Relaxed structures from a DFT study of interstitial H in amorphous In-Ga-Zn oxide (In:Ga:Zn = 1:1:4)

They can include metastable forms and reference structures, such as a clean host or a free molecule. Learned potentials proposed many of the starting structures, and made any amorphous part.

A periodic cell (Ga12HIn12O84Zn48, charge +1), relaxed in r2SCAN:
157
Lattice="12.4251 0 0 0 12.4251 0 0 0 12.4251" pbc="T T T"
Zn 3.823 4.306 0.062
Zn 5.898 9.211 0.21
Zn 5.744 1.635 0.347
O 4.078 0.576 0.441
O 9.811 10.171 0.427
Zn 10.66 3.348 0.513
O 2.291 10.805 0.621
Ga 10.6 8.547 0.726
O 5.489 3.571 0.837
Zn 7.42 4.154 0.813
O 1.903 3.581 0.877
O 11.174 5.188 0.945
Ga 1.165 12.331 0.901
O 3.008 5.979 0.99
In 0.896 5.521 1.062
O 4.288 8.479 1.063
O 12.39 8.604 1.094
O 11.767 12.083 1.199
Zn 7.603 7.144 1.408
O 8.97 0.257 1.454
O 9.565 7.352 1.649
O 7.143 9.185 1.678
Zn 8.444 10.652 1.665
O 10.676 2.455 2.149
Zn 3.345 9.928 2.152
Ga 10.604 0.659 2.278
O 1.639 0.879 2.323
O 6.104 1.275 2.325
Zn 4.27 0.565 2.434
Ga 2.021 2.68 2.47
In 4.095 6.888 2.517
O 8.058 4.454 2.62
Zn 10.707 6.046 2.648
Zn 5.517 3.135 2.814
O 6.214 6.739 2.834
O 0.337 6.462 2.911
Zn 7.664 0.528 3.102
O 3.696 2.376 3.184
O 2.651 8.457 3.208
In 0.518 8.585 3.175
Zn 9.343 3.295 3.363
O 3.753 11.4 3.388
Zn 6.582 8.621 3.456
O 8.444 11.2 3.467
O 1.06 3.713 3.601
O 0.704 10.632 3.582
O 10.945 0.378 4.046
O 10.994 8.928 3.997
Zn 1.859 12.085 3.955
Zn 7.171 5.376 4.056
Zn 1.436 5.48 4.278
O 3.337 6.073 4.318
O 9.82 6.156 4.335
O 8.14 1.869 4.424
O 5.8 3.914 4.56
In 11.373 10.893 4.708
Zn 0.047 2.602 4.794
O 10.65 3.306 4.84
O 5.251 8.953 4.823
Ga 9.788 7.886 4.927
O 8.033 8.622 4.92
Zn 4.83 10.921 4.981
O 1.575 1.166 5.142
Zn 3.261 2.176 5.078
Ga 8.121 10.534 5.096
In 3.259 8.181 5.226
Zn 9.83 1.48 5.252
Zn 6.544 2.249 5.525
O 6.618 11.534 5.514
Zn 10.853 5.085 5.585
In 4.647 5.096 5.883
O 0.305 5.814 5.927
O 6.928 5.951 5.982
O 1.385 8.662 5.956
O 4.803 1.446 6.121
O 9.664 10.693 6.111
O 2.939 3.833 6.202
O 3.45 10.779 6.432
O 0.032 11.525 6.474
O 4.406 7.08 6.56
In 6.413 7.907 6.58
Zn 0 7.633 6.735
O 10.445 7.857 6.681
O 0.22 2.929 6.844
Zn 1.567 10.373 6.881
O 10.348 1.227 7.04
In 0.883 0.975 7.165
O 7.376 2.954 7.196
Zn 7.945 4.851 7.228
O 9.872 4.956 7.31
In 1.365 4.665 7.355
Zn 6.907 11.53 7.38
Zn 4.146 12.34 7.407
Zn 10.77 11.846 7.458
Zn 4.059 2.632 7.564
Zn 9.264 9.208 7.641
O 7.261 9.554 7.562
H 3.885 9.753 7.659
Zn 10.986 3.325 7.804
Zn 8.71 1.805 7.933
O 2.757 1.191 8.094
O 4.766 4.428 8.061
Zn 4.026 7.119 8.447
O 4.005 9.17 8.47
O 8.029 0.135 8.649
O 2.453 6.013 8.715
In 10.449 6.474 8.658
O 5.458 11.527 8.679
Zn 6.272 3.388 8.828
O 12.228 4.782 8.778
O 5.906 7.429 8.833
O 12.212 7.723 8.806
O 10.33 10.537 8.839
O 1.218 10.449 8.86
O 8.896 7.788 9.029
O 12.387 0.591 9.064
O 5.179 1.916 9.28
O 9.861 2.649 9.283
O 7.484 4.759 9.399
Zn 11.948 9.552 9.376
In 6.037 9.542 9.479
Zn 3.614 4.691 9.673
Zn 6.284 0.425 9.836
Zn 2.855 9.87 9.802
Ga 9.071 11.562 9.777
Zn 1.237 7.001 9.924
Zn 3.421 1.448 9.987
Ga 1.003 11.941 10.136
Zn 11.198 1.607 10.187
O 2.919 11.899 10.329
Zn 8.896 3.886 10.398
O 7.96 10.296 10.404
O 10.255 5.346 10.504
In 6.526 6.255 10.509
Ga 11.992 4.703 10.592
Ga 8.667 8.596 10.674
O 3.005 3.203 10.779
O 10.019 0.15 11.048
O 2.251 8.388 10.973
O 4.516 5.817 11.082
O 12.324 10.608 11.139
O 6.906 8.192 11.25
O 4.89 10.2 11.295
O 11.916 3.031 11.376
O 0.808 5.777 11.388
O 10.204 7.955 11.436
O 6.888 0.77 11.555
O 0.998 0.697 11.676
Zn 1.399 2.591 11.71
Ga 3.772 11.498 11.939
Zn 3.534 7.311 12.003
Ga 10.952 11.39 12.147
Zn 8.584 1.198 12.248
O 8.817 3.132 12.197
Zn 9.736 6.117 12.237
Zn 1.115 9.358 12.214
O 7.732 5.864 12.319

A periodic cell (Ga12HIn12O84Zn48, charge +1), relaxed in HSE06:
157
Lattice="12.4251 0 0 0 12.4251 0 0 0 12.4251" pbc="T T T"
Zn 3.833 4.32 0.058
Zn 5.881 9.178 0.177
O 4.077 0.558 0.444
Zn 5.727 1.641 0.354
Zn 10.669 3.346 0.532
O 9.848 10.182 0.458
O 2.291 10.813 0.625
Ga 10.601 8.545 0.717
O 5.489 3.586 0.833
Zn 7.426 4.16 0.815
O 1.895 3.587 0.89
O 11.195 5.181 0.94
Ga 1.18 12.346 0.895
O 3.015 5.98 1
In 0.908 5.516 1.052
O 4.276 8.483 1.069
O 12.388 8.619 1.079
O 11.782 12.107 1.186
Zn 7.607 7.122 1.406
O 8.953 0.23 1.481
O 9.585 7.34 1.635
O 7.157 9.111 1.599
Zn 8.419 10.629 1.622
O 10.66 2.432 2.16
Zn 3.345 9.94 2.169
Ga 10.595 0.641 2.265
O 1.634 0.888 2.323
O 6.081 1.308 2.322
Zn 4.268 0.575 2.436
Ga 2.011 2.687 2.478
In 4.098 6.901 2.515
O 8.042 4.447 2.635
Zn 10.742 6.069 2.64
Zn 5.495 3.15 2.814
O 6.2 6.757 2.842
O 0.363 6.479 2.882
Zn 7.624 0.528 3.102
In 0.525 8.597 3.134
O 3.678 2.383 3.193
O 2.647 8.461 3.211
Zn 9.321 3.272 3.371
Zn 6.611 8.671 3.425
O 8.018 11.083 3.393
O 3.764 11.413 3.401
O 1.067 3.732 3.605
O 0.73 10.625 3.598
O 10.794 0.25 4.018
O 11.022 8.928 3.991
Zn 1.873 12.1 3.954
Zn 7.134 5.388 4.051
Zn 1.444 5.504 4.27
O 3.344 6.091 4.31
O 9.856 6.176 4.325
O 8.132 1.852 4.424
O 5.776 3.925 4.57
In 11.423 10.863 4.73
Zn 0.073 2.668 4.84
O 10.652 3.297 4.848
O 5.258 8.962 4.806
Ga 9.801 7.899 4.921
O 8.047 8.624 4.924
Zn 4.851 10.929 5
Zn 3.252 2.186 5.087
Ga 8.091 10.546 5.094
O 1.556 1.177 5.154
Zn 9.84 1.466 5.239
In 3.275 8.186 5.211
Zn 6.545 2.265 5.536
Zn 10.837 5.09 5.584
O 6.619 11.548 5.6
In 4.632 5.099 5.884
O 0.311 5.81 5.927
O 6.937 5.954 5.989
O 1.434 8.654 5.998
O 4.796 1.465 6.128
O 9.658 10.7 6.054
O 2.925 3.854 6.21
O 4.421 7.081 6.532
O 3.471 10.801 6.452
O 0.045 11.526 6.484
In 6.419 7.902 6.553
Zn 0.016 7.633 6.728
O 10.467 7.876 6.666
O 0.231 2.934 6.877
Zn 1.597 10.375 6.897
O 10.343 1.224 7.033
In 0.885 0.98 7.176
O 7.396 2.955 7.202
Zn 7.949 4.858 7.244
O 9.882 4.974 7.32
In 1.358 4.681 7.359
Zn 6.938 11.503 7.443
Zn 10.753 11.84 7.423
Zn 4.172 12.352 7.431
Zn 4.046 2.635 7.562
Zn 9.267 9.191 7.629
O 7.268 9.519 7.567
H 3.897 9.76 7.662
Zn 10.991 3.343 7.819
Zn 8.723 1.8 7.948
O 2.752 1.194 8.096
O 4.757 4.423 8.056
Zn 4.025 7.123 8.414
O 4.008 9.168 8.463
O 8.051 0.136 8.684
O 2.456 6.011 8.705
In 10.472 6.473 8.667
O 5.472 11.505 8.714
Zn 6.264 3.379 8.805
O 12.237 4.796 8.792
O 5.903 7.414 8.812
O 12.213 7.726 8.806
O 10.328 10.54 8.815
O 1.231 10.456 8.87
O 8.918 7.769 9.017
O 12.404 0.601 9.07
O 5.183 1.901 9.28
O 9.875 2.654 9.289
O 7.472 4.74 9.42
Zn 11.957 9.567 9.357
In 6.036 9.514 9.469
Zn 3.614 4.7 9.676
Zn 2.873 9.87 9.806
Ga 9.087 11.546 9.791
Zn 6.294 0.421 9.854
Zn 1.239 6.996 9.92
Zn 3.423 1.456 9.985
Ga 1.014 11.947 10.134
Zn 11.203 1.603 10.195
O 2.922 11.902 10.336
Zn 8.905 3.888 10.41
O 7.975 10.278 10.399
O 10.262 5.351 10.506
In 6.515 6.244 10.491
Ga 11.99 4.704 10.603
Ga 8.656 8.573 10.649
O 3.008 3.21 10.782
O 2.248 8.385 10.97
O 10.028 0.136 11.058
O 4.518 5.826 11.076
O 12.33 10.617 11.132
O 6.888 8.182 11.191
O 4.866 10.184 11.283
O 11.92 3.033 11.378
O 0.809 5.775 11.39
O 10.184 7.963 11.437
O 6.885 0.773 11.577
O 1.019 0.704 11.673
Zn 1.403 2.603 11.717
Ga 3.771 11.491 11.937
Zn 3.525 7.312 12.009
O 8.827 3.121 12.208
Zn 9.739 6.119 12.241
Zn 1.121 9.372 12.204
Ga 10.973 11.39 12.151
Zn 8.58 1.184 12.271
O 7.729 5.866 12.304

A periodic cell (Ga12HIn12O84Zn48, charge -1), relaxed in r2SCAN:
157
Lattice="12.4251 0 0 0 12.4251 0 0 0 12.4251" pbc="T T T"
Zn 3.862 4.401 0.268
Zn 5.811 9.203 0.279
O 4.026 0.655 0.433
Zn 5.72 1.68 0.373
Zn 10.653 3.323 0.54
O 9.841 10.173 0.52
O 2.071 3.482 0.629
O 4.887 7.567 0.661
O 2.245 10.832 0.67
Ga 10.6 8.538 0.821
O 5.533 3.619 0.851
Zn 7.471 4.154 0.862
Ga 1.144 12.353 0.884
O 11.163 5.146 1.049
O 2.877 5.938 1.147
In 0.856 5.396 1.211
O 12.377 8.634 1.22
O 11.759 12.069 1.216
Zn 7.506 7.138 1.423
H 4.875 10.496 1.423
O 8.927 0.232 1.508
O 7.204 9.132 1.621
Zn 8.388 10.665 1.645
O 9.555 7.301 1.673
O 10.679 2.411 2.169
Ga 10.585 0.619 2.278
O 1.582 0.932 2.297
O 6.107 1.386 2.345
Ga 2.037 2.706 2.305
Zn 3.536 10.262 2.298
Zn 4.276 0.702 2.448
In 4.188 6.944 2.503
O 8.045 4.438 2.679
Zn 10.754 6.118 2.736
Zn 5.561 3.246 2.841
O 0.349 6.514 3.033
O 6.314 6.846 3.018
Zn 7.622 0.566 3.134
O 3.678 2.55 3.089
O 2.859 8.658 3.077
O 0.981 3.859 3.247
In 0.646 8.603 3.287
Zn 9.378 3.306 3.361
O 7.993 11.118 3.446
Zn 6.652 8.796 3.458
O 0.729 10.68 3.621
O 3.713 11.725 3.604
O 10.771 0.249 4.038
O 10.995 8.921 3.989
Zn 1.817 12.193 3.997
Zn 7.257 5.488 4.134
O 3.371 6.283 4.289
O 8.202 1.912 4.412
Zn 1.551 5.452 4.37
O 9.751 6.169 4.384
O 5.812 4.076 4.55
Zn 0.16 2.784 4.733
In 11.392 10.848 4.738
O 10.731 3.323 4.828
O 5.374 9.169 4.861
Zn 3.256 2.384 5.013
Ga 9.786 7.916 4.956
O 8.069 8.686 4.997
O 1.536 1.352 5.084
Zn 4.876 11.225 5.097
In 3.363 8.468 5.222
Ga 8.097 10.607 5.164
Zn 9.894 1.506 5.255
Zn 6.603 2.399 5.439
Zn 10.802 5.1 5.63
O 4.864 1.546 5.707
O 1.276 8.598 5.722
O 6.674 11.663 5.71
O 2.64 4.137 5.787
In 4.54 5.155 5.856
O 0.24 5.756 5.978
O 6.968 6 6.079
O 9.673 10.738 6.124
O 3.279 10.539 6.161
O 4.398 7.169 6.54
O 0.054 11.543 6.469
In 6.401 7.958 6.551
Zn 0.004 7.573 6.713
O 10.458 7.864 6.699
O 0.252 2.89 6.922
Zn 1.453 10.224 6.865
In 0.997 0.953 7.134
O 10.304 1.261 7.067
O 7.341 2.959 7.219
Zn 7.9 4.881 7.331
In 1.359 4.635 7.41
O 9.839 4.906 7.358
Zn 4.388 1.983 7.464
Zn 6.911 11.484 7.546
Zn 10.811 11.896 7.488
Zn 9.273 9.196 7.665
O 7.266 9.503 7.663
Zn 10.985 3.274 7.831
O 4.532 4.072 7.803
O 2.926 0.63 7.882
Zn 3.844 11.213 7.903
Zn 8.664 1.813 7.976
Zn 3.931 7.258 8.424
O 4.012 9.224 8.595
O 2.45 6.011 8.7
In 10.481 6.424 8.687
O 8.037 0.149 8.754
Zn 6.128 3.434 8.777
O 12.178 4.802 8.824
O 12.242 7.682 8.8
O 10.363 10.546 8.834
O 5.821 7.275 8.906
O 1.247 10.338 8.874
O 5.513 11.424 8.866
O 12.416 0.531 9.026
O 8.977 7.78 9.056
O 5.161 1.848 9.313
O 9.856 2.621 9.332
Zn 11.938 9.486 9.403
Zn 3.538 4.496 9.517
O 7.37 4.705 9.478
In 5.995 9.394 9.567
Zn 3.313 1.264 9.771
Ga 9.101 11.53 9.815
Zn 6.287 0.396 9.936
O 2.447 2.963 9.972
Zn 1.201 6.893 9.97
Zn 2.869 9.69 10.001
Ga 0.995 11.846 10.128
Zn 11.232 1.557 10.188
Zn 8.855 3.87 10.419
O 2.898 11.82 10.397
O 8.018 10.275 10.475
Ga 11.956 4.661 10.644
O 10.215 5.323 10.57
In 6.392 6.204 10.65
Ga 8.685 8.555 10.705
O 4.385 5.453 11.028
O 10.046 0.125 11.088
O 2.164 8.249 11.11
O 12.32 10.528 11.15
O 6.92 8.177 11.211
O 4.744 10.085 11.335
O 11.871 2.987 11.41
Zn 1.405 2.528 11.511
O 0.758 5.717 11.474
O 10.229 7.961 11.504
O 0.898 0.643 11.634
O 6.877 0.752 11.646
Zn 3.445 7.053 11.957
Ga 3.791 11.476 12.057
O 8.812 3.102 12.227
Ga 10.978 11.341 12.165
Zn 8.597 1.168 12.278
Zn 9.738 6.124 12.309
Zn 1.118 9.33 12.344
O 7.719 5.853 12.351

A periodic cell (Ga12HIn12O84Zn48, charge -1), relaxed in HSE06:
157
Lattice="12.4251 0 0 0 12.4251 0 0 0 12.4251" pbc="T T T"
Zn 3.864 4.399 0.274
Zn 5.812 9.197 0.253
O 4.016 0.65 0.431
Zn 5.71 1.667 0.378
Zn 10.657 3.333 0.549
O 9.86 10.192 0.54
O 2.048 3.496 0.655
O 4.83 7.623 0.691
O 2.228 10.834 0.673
Ga 10.593 8.551 0.817
O 5.532 3.614 0.853
Zn 7.469 4.16 0.863
Ga 1.145 12.363 0.882
O 11.184 5.154 1.038
In 0.868 5.41 1.188
O 2.886 5.929 1.159
O 12.369 8.644 1.215
O 11.758 12.098 1.205
Zn 7.515 7.147 1.419
H 4.835 10.553 1.389
O 8.921 0.24 1.512
O 7.202 9.137 1.591
Zn 8.379 10.677 1.632
O 9.563 7.308 1.668
O 10.661 2.413 2.174
Ga 10.578 0.626 2.274
O 1.582 0.937 2.295
O 6.093 1.384 2.348
Ga 2.022 2.713 2.322
Zn 3.512 10.263 2.306
Zn 4.263 0.704 2.446
In 4.174 6.955 2.512
O 8.022 4.426 2.691
Zn 10.787 6.145 2.721
Zn 5.548 3.238 2.845
O 0.378 6.529 3.003
O 6.301 6.858 2.999
Zn 7.612 0.57 3.132
O 3.665 2.549 3.091
O 2.851 8.658 3.096
O 0.981 3.852 3.285
In 0.647 8.614 3.268
Zn 9.361 3.297 3.376
Zn 6.661 8.807 3.434
O 7.924 11.107 3.428
O 0.735 10.678 3.631
O 3.715 11.724 3.607
O 10.747 0.225 4.025
O 11.017 8.93 3.994
Zn 1.821 12.202 3.996
Zn 7.216 5.493 4.121
O 3.371 6.285 4.292
O 8.191 1.901 4.421
Zn 1.552 5.461 4.362
O 9.796 6.187 4.368
O 5.786 4.089 4.558
In 11.406 10.851 4.733
Zn 0.163 2.792 4.765
O 10.725 3.316 4.845
O 5.369 9.144 4.843
Ga 9.797 7.925 4.946
Zn 3.25 2.386 5.013
O 8.082 8.693 4.971
O 1.533 1.345 5.105
Ga 8.101 10.611 5.142
Zn 4.881 11.192 5.09
Zn 9.896 1.497 5.248
In 3.36 8.46 5.229
Zn 6.602 2.421 5.456
Zn 10.793 5.104 5.627
O 4.862 1.577 5.723
O 1.292 8.592 5.741
O 6.673 11.629 5.724
O 2.642 4.139 5.811
In 4.52 5.147 5.865
O 0.242 5.753 5.973
O 7.002 6.016 6.071
O 9.675 10.74 6.092
O 3.298 10.522 6.175
O 4.416 7.16 6.525
In 6.406 7.954 6.505
O 0.059 11.546 6.465
Zn 12.424 7.571 6.702
O 10.46 7.873 6.685
O 0.266 2.886 6.945
Zn 1.462 10.225 6.863
In 0.998 0.949 7.148
O 10.299 1.255 7.063
O 7.363 2.969 7.226
Zn 7.913 4.891 7.336
In 1.346 4.646 7.404
O 9.855 4.922 7.367
Zn 4.376 1.984 7.479
Zn 10.8 11.885 7.459
Zn 6.929 11.442 7.556
Zn 9.272 9.175 7.662
O 7.264 9.459 7.655
Zn 10.986 3.276 7.83
O 4.54 4.08 7.814
O 2.918 0.629 7.898
Zn 3.845 11.209 7.918
Zn 8.672 1.801 7.986
Zn 3.936 7.249 8.405
O 4.002 9.208 8.606
O 2.449 5.999 8.688
In 10.497 6.421 8.697
O 8.046 0.131 8.752
Zn 6.136 3.426 8.765
O 12.188 4.808 8.831
O 12.235 7.684 8.798
O 10.359 10.545 8.816
O 5.811 7.258 8.917
O 1.254 10.348 8.875
O 5.525 11.392 8.865
O 0.007 0.538 9.033
O 8.994 7.762 9.054
O 5.178 1.832 9.307
O 9.865 2.622 9.331
Zn 11.947 9.501 9.386
Zn 3.537 4.499 9.525
O 7.369 4.695 9.493
In 5.98 9.364 9.55
Zn 3.334 1.256 9.79
Ga 9.107 11.515 9.815
Zn 6.297 0.376 9.929
O 2.49 2.956 10.025
Zn 1.203 6.893 9.958
Zn 2.88 9.693 10.019
Ga 1.004 11.85 10.13
Zn 11.235 1.553 10.192
Zn 8.87 3.875 10.422
O 2.898 11.811 10.416
O 8.025 10.259 10.463
Ga 11.96 4.66 10.647
O 10.228 5.329 10.572
In 6.392 6.192 10.639
Ga 8.674 8.542 10.688
O 4.393 5.461 11.038
O 10.044 0.114 11.082
O 2.156 8.246 11.109
O 12.318 10.538 11.145
O 6.912 8.163 11.187
O 4.745 10.09 11.323
O 11.872 2.991 11.411
Zn 1.404 2.533 11.53
O 0.764 5.716 11.467
O 10.207 7.971 11.512
O 0.905 0.646 11.636
O 6.873 0.755 11.643
Zn 3.439 7.05 11.965
Ga 3.792 11.459 12.081
O 8.817 3.105 12.231
Ga 10.985 11.351 12.165
Zn 8.589 1.17 12.275
O 7.714 5.858 12.349
Zn 9.738 6.132 12.308
Zn 1.107 9.335 12.333

A periodic cell (Ga12HIn12O84Zn48, charge -1), relaxed in r2SCAN:
157
Lattice="12.4251 0 0 0 12.4251 0 0 0 12.4251" pbc="T T T"
Zn 3.852 4.326 0.117
Zn 5.988 9.389 0.319
O 4.047 0.503 0.434
Zn 5.678 1.59 0.359
Zn 10.701 3.359 0.471
O 9.795 10.197 0.495
O 2.278 10.788 0.635
Zn 7.469 3.988 0.836
Ga 1.226 12.364 0.841
O 5.519 3.534 0.852
O 1.908 3.551 0.87
Ga 10.564 8.562 0.85
O 11.183 5.199 1.012
O 3.016 5.976 1.104
O 4.33 8.528 1.055
O 11.792 12.199 1.103
In 0.914 5.465 1.181
Zn 7.565 6.971 1.226
O 12.328 8.65 1.276
O 9.029 0.357 1.49
O 9.476 7.345 1.682
Zn 8.502 10.835 1.759
O 6.89 9.896 1.911
O 10.73 2.554 2.146
Zn 3.371 9.981 2.142
Ga 10.704 0.767 2.274
O 1.607 0.875 2.313
O 6.135 1.268 2.34
Zn 4.28 0.591 2.448
Ga 2.007 2.666 2.472
O 8.065 4.504 2.608
In 4.086 7.006 2.582
Zn 10.741 6.091 2.705
O 6.277 6.853 2.725
Zn 5.492 3.158 2.819
O 0.364 6.445 3.026
Zn 7.744 0.589 3.1
O 3.692 2.406 3.149
O 2.671 8.568 3.25
Zn 6.604 8.716 3.347
Zn 9.395 3.399 3.352
In 0.534 8.568 3.394
O 3.731 11.45 3.377
O 0.999 3.733 3.527
O 0.616 10.669 3.635
O 8.928 11.34 3.6
O 11.14 0.586 4.049
Zn 7.167 5.468 4.023
O 10.931 8.942 4.022
Zn 1.842 12.079 3.973
O 8.207 1.949 4.367
O 3.389 6.238 4.379
O 9.823 6.161 4.38
O 5.778 4.064 4.511
Zn 1.561 5.374 4.452
In 11.198 10.986 4.602
Zn 0.037 2.557 4.739
O 5.285 9.025 4.745
O 10.649 3.357 4.842
O 8.041 8.66 4.863
Ga 9.785 7.886 4.982
Ga 8.192 10.55 5.049
Zn 4.815 11.029 4.956
O 1.663 1.204 5.127
Zn 3.292 2.337 5.123
Zn 9.867 1.553 5.259
In 3.258 8.406 5.323
Zn 6.6 2.413 5.377
O 6.671 11.506 5.438
O 4.937 1.405 5.643
Zn 10.879 5.093 5.637
O 1.162 8.521 5.75
O 2.793 4.067 5.905
In 4.59 5.191 5.941
O 6.95 6.036 5.967
O 0.306 5.705 6.054
O 3.199 10.518 6.12
O 9.634 10.639 6.197
In 6.402 8.029 6.373
O 12.344 11.582 6.396
O 4.449 7.245 6.614
Zn 1.261 10.234 6.684
O 0.134 2.806 6.8
Zn 12.403 7.486 6.837
O 10.376 7.805 6.756
In 0.942 0.916 7.111
O 10.173 1.18 7.064
O 7.316 2.972 7.143
Zn 7.888 4.898 7.253
O 9.815 4.908 7.329
Zn 6.944 11.486 7.32
Zn 4.692 0.996 7.408
In 1.412 4.486 7.462
Zn 10.731 11.826 7.488
O 7.203 9.521 7.591
Zn 9.197 9.137 7.725
Zn 10.934 3.256 7.784
O 2.809 0.579 8.043
Zn 8.587 1.808 7.986
Zn 3.538 11.086 8.005
O 4.721 4.774 8.057
Zn 4.087 7.18 8.508
O 5.4 11.627 8.52
H 2.111 3.121 8.598
Zn 6.042 3.518 8.602
O 3.944 9.224 8.624
O 7.935 0.09 8.7
In 10.395 6.388 8.707
O 1.052 10.284 8.706
O 12.157 4.725 8.779
O 2.418 6.12 8.751
O 12.144 7.639 8.873
O 10.248 10.502 8.88
O 12.38 0.512 9.03
O 5.134 1.896 9.075
O 5.884 7.531 9.212
O 8.868 7.731 9.17
O 9.81 2.611 9.306
Zn 3.201 2.068 9.363
O 7.402 4.714 9.387
Zn 11.818 9.461 9.433
In 5.895 9.612 9.48
Zn 3.597 4.829 9.696
Zn 2.495 9.432 9.793
Ga 8.962 11.478 9.811
Zn 6.184 0.44 9.859
Zn 1.147 6.868 10.015
Zn 11.176 1.542 10.137
Ga 1.016 11.843 10.073
O 2.806 11.372 10.28
Zn 8.812 3.871 10.414
O 7.864 10.171 10.427
Ga 11.98 4.589 10.589
O 10.251 5.272 10.552
In 6.56 6.222 10.642
Ga 8.653 8.529 10.829
O 3.143 3.307 10.872
O 9.966 0.076 11.033
O 12.308 10.565 11.137
O 4.539 5.818 11.206
O 2.076 8.219 11.19
O 11.952 2.911 11.363
O 5.123 10.371 11.353
O 6.862 0.835 11.523
O 0.777 5.625 11.459
O 10.279 7.978 11.519
O 1.181 0.659 11.576
Zn 1.506 2.571 11.669
O 7.17 8.024 11.884
Ga 3.735 11.457 11.855
Zn 3.56 7.295 12.091
Ga 10.951 11.364 12.144
Zn 8.585 1.143 12.211
O 8.878 3.041 12.191
O 7.854 5.593 12.231
Zn 9.825 6.11 12.266
Zn 1.046 9.354 12.376

A periodic cell (Ga12HIn12O84Zn48, charge -1), relaxed in HSE06:
157
Lattice="12.4251 0 0 0 12.4251 0 0 0 12.4251" pbc="T T T"
Zn 3.861 4.32 0.113
Zn 5.971 9.365 0.306
O 4.051 0.487 0.437
Zn 5.678 1.579 0.366
Zn 10.7 3.358 0.486
O 9.801 10.203 0.488
O 2.271 10.789 0.639
Zn 7.476 3.992 0.846
Ga 10.559 8.571 0.838
Ga 1.221 12.361 0.843
O 5.522 3.528 0.855
O 1.895 3.554 0.883
O 11.195 5.198 1.007
O 3.016 5.969 1.116
O 4.312 8.52 1.059
O 11.788 12.202 1.096
In 0.919 5.463 1.171
Zn 7.575 6.975 1.224
O 12.318 8.671 1.273
O 9.022 0.357 1.474
O 9.486 7.352 1.675
Zn 8.486 10.835 1.734
O 6.885 9.88 1.883
O 10.719 2.538 2.153
Zn 3.357 9.98 2.152
Ga 10.685 0.752 2.266
O 1.599 0.879 2.308
O 6.127 1.27 2.345
Zn 4.278 0.59 2.447
Ga 1.999 2.666 2.477
O 8.063 4.495 2.624
In 4.076 7.01 2.581
Zn 10.766 6.12 2.693
O 6.262 6.854 2.71
Zn 5.476 3.151 2.823
O 0.385 6.46 3
Zn 7.737 0.597 3.104
O 3.678 2.4 3.15
O 2.666 8.563 3.257
Zn 6.603 8.716 3.325
Zn 9.392 3.381 3.365
In 0.537 8.577 3.378
O 3.728 11.453 3.381
O 1.014 3.742 3.537
O 8.858 11.35 3.574
O 0.631 10.663 3.656
O 11.099 0.535 4.033
Zn 7.137 5.47 4.01
O 10.944 8.954 4.019
Zn 1.839 12.098 3.97
O 8.205 1.951 4.379
O 9.861 6.183 4.371
O 3.398 6.251 4.378
O 5.757 4.077 4.515
Zn 1.569 5.388 4.454
In 11.221 10.973 4.613
O 5.277 9.01 4.722
Zn 0.065 2.609 4.783
O 8.047 8.667 4.843
O 10.661 3.353 4.858
Ga 9.792 7.9 4.973
Ga 8.185 10.555 5.034
Zn 4.81 11.006 4.952
O 1.657 1.213 5.143
Zn 3.292 2.35 5.128
Zn 9.88 1.543 5.248
In 3.255 8.399 5.322
Zn 6.606 2.44 5.394
O 6.658 11.475 5.463
Zn 10.869 5.103 5.639
O 4.942 1.441 5.665
O 1.172 8.514 5.754
O 2.794 4.085 5.912
In 4.581 5.199 5.943
O 6.963 6.049 5.961
O 0.311 5.697 6.058
O 3.208 10.498 6.131
O 9.636 10.641 6.163
In 6.404 8.032 6.323
O 12.354 11.584 6.402
O 4.464 7.254 6.601
O 10.379 7.817 6.742
Zn 1.268 10.228 6.679
O 0.15 2.804 6.833
Zn 12.4 7.479 6.827
In 0.943 0.912 7.122
O 10.17 1.178 7.059
O 7.333 2.992 7.155
Zn 7.896 4.917 7.264
O 9.826 4.932 7.343
Zn 6.948 11.445 7.338
Zn 4.685 0.986 7.415
In 1.418 4.495 7.466
Zn 10.715 11.82 7.459
O 7.194 9.48 7.583
Zn 9.19 9.118 7.722
Zn 10.942 3.275 7.795
O 2.806 0.574 8.045
Zn 8.597 1.804 7.988
Zn 3.543 11.073 8.012
O 4.726 4.796 8.053
Zn 4.11 7.171 8.496
O 5.402 11.618 8.524
H 2.158 3.154 8.582
Zn 6.039 3.53 8.59
O 3.946 9.216 8.637
O 7.942 0.08 8.696
O 2.424 6.123 8.749
In 10.409 6.393 8.722
O 1.062 10.291 8.707
O 12.174 4.732 8.792
O 12.14 7.642 8.87
O 10.24 10.502 8.859
O 12.402 0.526 9.04
O 5.144 1.902 9.071
O 8.882 7.718 9.168
O 9.818 2.616 9.303
O 5.871 7.534 9.276
Zn 3.215 2.053 9.373
O 7.391 4.716 9.41
Zn 11.823 9.476 9.412
In 5.883 9.601 9.485
Zn 3.583 4.82 9.693
Zn 6.197 0.451 9.846
Zn 2.499 9.438 9.802
Ga 8.962 11.465 9.806
Zn 1.145 6.861 10.008
Zn 11.177 1.542 10.138
Ga 1.018 11.846 10.079
O 2.801 11.374 10.292
Zn 8.821 3.878 10.415
O 7.862 10.155 10.404
Ga 11.981 4.587 10.597
O 10.26 5.276 10.551
In 6.546 6.204 10.664
Ga 8.639 8.514 10.817
O 3.132 3.295 10.874
O 9.965 0.064 11.021
O 12.305 10.572 11.131
O 4.532 5.803 11.21
O 2.069 8.216 11.187
O 5.11 10.362 11.349
O 11.949 2.913 11.367
O 6.858 0.836 11.519
O 0.774 5.626 11.462
O 10.261 7.979 11.52
O 1.187 0.656 11.585
Zn 1.498 2.571 11.685
O 7.172 8.011 11.882
Ga 3.731 11.449 11.861
Zn 3.544 7.281 12.095
Ga 10.951 11.368 12.139
Zn 8.582 1.146 12.198
O 8.881 3.043 12.192
O 7.854 5.593 12.235
Zn 9.829 6.111 12.266
Zn 1.04 9.357 12.367
